Relaxed structures from a DFT study of Si substituting for Ni at the Σ3 (111)[1-10] symmetric tilt grain boundary in CsCl-type NiAl

They can include metastable forms and reference structures, such as a clean host or a free molecule. Learned potentials proposed many of the starting structures, and made any amorphous part.

A bicrystal and its third vector (Al64Ni63Si), relaxed in r2SCAN:
128
Lattice="8.0999 0 -0.0003 4.05 7.0148 -0.0003 -0.0009 -0.0005 27.1757" pbc="T T T"
Al 1.018 0.589 0
Al 5.068 0.59 0.001
Al 3.045 4.095 0.001
Al 7.092 4.095 0.001
Ni 5.068 2.927 1.181
Ni 9.118 2.924 1.18
Ni 7.091 6.435 1.18
Ni 11.146 6.435 1.18
Al 9.118 5.265 1.745
Al 3.045 1.758 1.758
Al 7.092 1.758 1.758
Al 5.068 5.263 1.758
Ni 1.018 0.588 2.574
Ni 5.068 0.587 2.578
Ni 3.042 4.096 2.578
Ni 7.094 4.096 2.578
Al 5.068 2.927 3.53
Al 9.118 2.927 3.524
Al 7.093 6.434 3.524
Al 11.143 6.434 3.524
Ni 3.04 1.756 4.283
Ni 7.096 1.756 4.283
Ni 5.068 5.268 4.283
Ni 9.118 5.265 4.265
Al 1.018 0.588 5.102
Al 5.068 0.592 5.11
Al 3.047 4.094 5.11
Al 7.09 4.094 5.11
Ni 5.068 2.927 6.001
Ni 9.118 2.92 5.982
Ni 7.088 6.437 5.982
Ni 11.149 6.437 5.982
Al 9.118 5.265 6.722
Al 3.048 1.76 6.779
Al 7.089 1.76 6.779
Al 5.068 5.26 6.779
Ni 1.018 0.588 7.555
Ni 5.068 0.57 7.594
Ni 3.027 4.105 7.594
Ni 7.109 4.105 7.594
Al 5.068 2.926 8.445
Al 9.118 2.917 8.471
Al 7.085 6.439 8.471
Al 11.151 6.439 8.471
Ni 9.118 5.265 9.119
Ni 3.048 1.76 9.271
Ni 7.088 1.76 9.271
Ni 5.068 5.259 9.271
Al 1.018 0.588 9.976
Al 5.068 0.544 10.051
Al 3.005 4.118 10.051
Al 7.132 4.118 10.051
Ni 5.068 2.927 10.909
Ni 9.118 2.808 11.142
Ni 6.991 6.493 11.143
Ni 11.246 6.493 11.143
Al 9.118 5.265 11.678
Al 3.152 1.821 11.76
Al 6.984 1.82 11.76
Al 5.068 5.139 11.76
Ni 5.068 0.57 12.416
Ni 3.027 4.105 12.416
Ni 7.109 4.105 12.415
Si 1.018 0.588 12.5
Al 5.068 2.927 13.606
Al 9.118 3.084 13.65
Al 7.229 6.355 13.65
Al 11.007 6.355 13.65
Ni 1.018 0.588 14.698
Ni 5.068 0.589 14.803
Ni 3.044 4.095 14.803
Ni 7.092 4.095 14.802
Al 3.047 1.759 15.371
Al 7.089 1.759 15.37
Al 5.068 5.261 15.371
Al 9.118 5.265 15.484
Ni 5.068 2.927 16.2
Ni 9.118 2.902 16.176
Ni 7.071 6.446 16.176
Ni 11.164 6.446 16.176
Al 1.018 0.588 17.118
Al 5.068 0.581 17.147
Al 3.036 4.099 17.147
Al 7.099 4.099 17.147
Ni 3.041 1.756 17.895
Ni 7.094 1.756 17.895
Ni 5.067 5.266 17.895
Ni 9.117 5.264 17.976
Al 5.067 2.926 18.724
Al 9.117 2.92 18.725
Al 7.087 6.437 18.725
Al 11.148 6.437 18.725
Ni 1.017 0.588 19.587
Ni 5.067 0.586 19.597
Ni 3.04 4.096 19.597
Ni 7.094 4.096 19.597
Al 3.042 1.757 20.394
Al 7.093 1.757 20.394
Al 5.067 5.265 20.394
Al 9.117 5.264 20.421
Ni 5.068 2.926 21.189
Ni 9.118 2.922 21.202
Ni 7.089 6.436 21.202
Ni 11.146 6.436 21.202
Al 1.017 0.588 22.065
Al 5.067 0.589 22.067
Al 3.043 4.095 22.067
Al 7.091 4.095 22.067
Ni 3.041 1.757 22.886
Ni 7.093 1.756 22.886
Ni 5.067 5.266 22.886
Ni 9.117 5.264 22.901
Al 5.067 2.926 23.649
Al 9.117 2.925 23.653
Al 7.091 6.434 23.653
Al 11.143 6.434 23.653
Ni 1.017 0.587 24.603
Ni 5.067 0.587 24.597
Ni 3.041 4.095 24.597
Ni 7.092 4.095 24.597
Al 3.042 1.757 25.418
Al 7.092 1.757 25.418
Al 5.067 5.263 25.418
Al 9.117 5.264 25.427
Ni 5.067 2.926 25.993
Ni 9.117 2.925 25.995
Ni 7.091 6.433 25.995
Ni 11.142 6.433 25.995

A bicrystal and its third vector (Al16Ni15Si), relaxed in r2SCAN:
32
Lattice="4.05 0 0.0002 2.025 3.5074 0.0001 0.001 -0.0002 27.6987" pbc="T T T"
Ni 5.066 2.927 1.152
Al 3.041 1.758 1.698
Ni 1.015 0.589 2.556
Al 5.065 2.927 3.493
Ni 3.04 1.758 4.208
Al 1.015 0.589 5.086
Ni 5.065 2.927 5.946
Al 3.04 1.758 6.691
Ni 1.015 0.589 7.614
Al 5.065 2.927 8.416
Ni 3.04 1.758 9.133
Al 1.015 0.589 10.046
Al 3.041 1.758 11.507
Ni 5.066 2.927 11.942
Si 1.016 0.589 12.817
Al 5.067 2.927 14.289
Ni 1.017 0.589 15.107
Al 3.042 1.758 15.935
Ni 5.067 2.927 16.693
Al 1.018 0.589 17.587
Ni 3.043 1.758 18.422
Al 5.068 2.927 19.209
Ni 1.018 0.589 20.068
Al 3.043 1.758 20.896
Ni 5.068 2.927 21.679
Al 1.018 0.589 22.551
Ni 3.043 1.758 23.379
Al 5.068 2.927 24.139
Ni 1.019 0.589 25.085
Al 3.043 1.758 25.902
Ni 5.068 2.927 26.489
Al 1.017 0.589 27.664
